Relaxed surfaces of Mg2AgInS4 (Pmn21)

Miller indices refer to the conventional cell with roughly a = 8.1 Å, b = 7.0 Å, c = 6.5 Å. A slab's termination, or an adsorbate's site, needn't be the most stable one. Unless it was free, the lattice is the bulk crystal's, which may come from another functional.

A (110) slab (4 Ag, 4 In, 8 Mg and 16 S atoms), relaxed in r2SCAN+rVV10:
32
Lattice="6.6016 0 0 0 10.7166 0 0 0 24.0931" pbc="T T F"
S 0.713 2.432 7.109
S 4.171 10.508 7.524
Ag 3.044 1.976 7.758
Mg 6.394 0.453 8.007
S 0.844 6.243 8.466
In 0.089 3.944 8.892
S 4.184 3.883 9.045
Mg 3.119 6.013 9.066
S 0.865 9.876 9.734
In 3.343 9.961 9.732
Mg 0.031 7.652 10.276
S 4.191 7.701 10.34
S 0.921 3.175 11.123
Mg 3.369 3.004 11.185
Ag 0.02 0.817 11.496
S 4.072 0.714 11.6
S 0.771 6.891 12.493
Ag 3.321 6.788 12.597
Mg 0.069 4.601 12.908
S 4.222 4.43 12.97
S 0.891 10.62 13.753
Mg 3.332 10.67 13.818
In 0.042 8.36 14.361
S 4.166 8.445 14.359
Mg 6.42 1.592 15.027
S 0.883 3.722 15.049
In 3.39 3.661 15.201
S 4.145 1.362 15.628
Mg 3.093 7.152 16.086
Ag 6.344 5.628 16.335
S 0.87 7.814 16.569
S 4.014 5.173 16.984

A (010) slab (4 Ag, 4 In, 8 Mg and 16 S atoms), relaxed in r2SCAN+rVV10:
32
Lattice="6.6016 0 0 0 8.1667 0 0 0 25.969" pbc="T T F"
S 3.841 0 6.951
S 4.106 4.083 7.209
Ag 6.103 0 7.78
In 6.376 4.083 7.868
Mg 3.39 1.934 8.213
Mg 3.39 6.233 8.213
S 0.894 2.029 8.437
S 0.894 6.137 8.437
S 4.221 2.006 10.576
S 4.221 6.161 10.576
Mg 0.063 2.007 10.762
Mg 0.063 6.159 10.762
In 3.395 0 11.736
S 0.916 0 11.799
Ag 3.317 4.083 11.755
S 0.776 4.083 11.853
S 4.077 0 14.116
Ag 0.017 0 14.214
In 0.094 4.083 14.233
S 4.217 4.083 14.17
Mg 3.364 2.076 15.207
Mg 3.364 6.091 15.207
S 0.92 2.077 15.394
S 0.92 6.089 15.394
S 4.194 2.054 17.532
S 4.194 6.113 17.532
Mg 0.089 2.149 17.756
Mg 0.089 6.017 17.756
In 3.075 0 18.101
Ag 2.802 4.083 18.189
S 0.805 0 18.76
S 0.54 4.083 19.018

A (100) slab (4 Ag, 4 In, 8 Mg and 16 S atoms), relaxed in r2SCAN+rVV10 with the first 16 atoms held:
32
Lattice="6.6016 0 0 0 6.9391 0 0 0 28.7329" pbc="T T F"
S 4.015 1.155 11.283
Ag 6.56 1.156 11.283
S 0.821 5.674 11.283
In 3.291 5.741 11.283
Mg 3.298 2.304 13.323
S 4.153 4.591 13.284
Mg 6.598 4.635 13.327
S 0.852 2.348 13.366
In 6.592 1.198 15.367
S 4.122 1.265 15.367
S 0.714 5.785 15.367
Ag 3.26 5.784 15.367
S 0.852 2.348 17.367
Mg 3.298 2.304 17.411
S 4.153 4.591 17.45
Mg 6.598 4.635 17.406
S 4.103 1.454 7.072
S 0.701 5.695 7.162
In 6.304 0.835 7.696
Ag 3.051 6.251 7.713
S 0.887 2.344 9.206
Mg 3.332 2.302 9.198
Mg 0.022 4.612 9.215
S 4.168 4.604 9.289
S 4.068 1.156 19.437
S 0.806 5.692 19.449
In 3.294 5.747 19.471
Ag 0.097 1.315 19.621
Mg 2.988 2.5 21.148
Mg 6.429 4.157 21.06
S 4.105 4.611 21.495
S 0.792 2.186 21.858

A (120) slab (8 Ag, 8 In, 16 Mg and 32 S atoms), relaxed in r2SCAN+rVV10:
64
Lattice="6.6016 0 0 0 17.7462 0 0 0 26.5643" pbc="T T F"
S 4.065 1.416 7.212
S 0.778 3.85 7.44
S 4.185 8.345 7.704
In 6.347 1.721 7.849
Mg 3.05 3.409 8.04
S 0.791 10.958 8.169
Mg 6.391 8.841 8.419
S 3.911 15.335 8.485
Ag 3.16 10.407 8.685
Mg 3.367 17.543 8.99
S 0.862 0.028 9.114
Ag 6.147 15.481 9.352
Mg 0.008 4.829 9.592
S 4.175 4.82 9.56
S 0.867 7.068 9.676
In 3.343 7.199 9.652
In 0.119 11.808 10.335
S 4.237 11.807 10.479
Mg 3.422 14.124 10.459
S 0.975 14.082 10.784
S 4.174 0.879 11.102
Mg 0.027 0.922 11.269
Ag 3.271 3.247 11.388
S 0.719 3.286 11.385
S 4.089 8.002 11.864
Ag 0.041 8.023 11.955
Mg 3.39 10.339 12.221
S 0.947 10.387 12.208
S 4.206 14.962 12.707
Mg 0.049 14.924 12.863
S 0.874 17.237 13.009
In 3.354 17.234 12.988
In 0.053 4.27 13.576
S 4.175 4.267 13.555
Mg 3.35 6.58 13.702
S 0.905 6.542 13.857
Mg 0.09 11.165 14.343
S 4.248 11.117 14.356
Ag 3.342 13.482 14.609
S 0.789 13.503 14.701
S 4.019 0.472 15.179
Ag 6.571 0.512 15.176
Mg 3.328 2.836 15.295
S 0.873 2.879 15.462
S 4.276 7.422 15.781
Mg 0.122 7.38 16.105
S 0.936 9.697 16.085
In 3.42 9.696 16.23
In 0.042 14.306 16.912
S 4.168 14.437 16.888
S 0.874 16.685 17.005
Mg 3.309 16.675 16.972
Ag 2.846 6.023 17.213
S 4.162 3.731 17.45
Mg 0.067 3.961 17.574
Ag 6.461 11.098 17.879
S 0.611 6.17 18.079
Mg 3.09 12.663 18.145
S 4.092 10.546 18.395
Mg 6.351 0.35 18.524
In 3.046 2.037 18.716
S 0.884 13.159 18.86
S 4.079 17.654 19.124
S 0.764 2.342 19.352
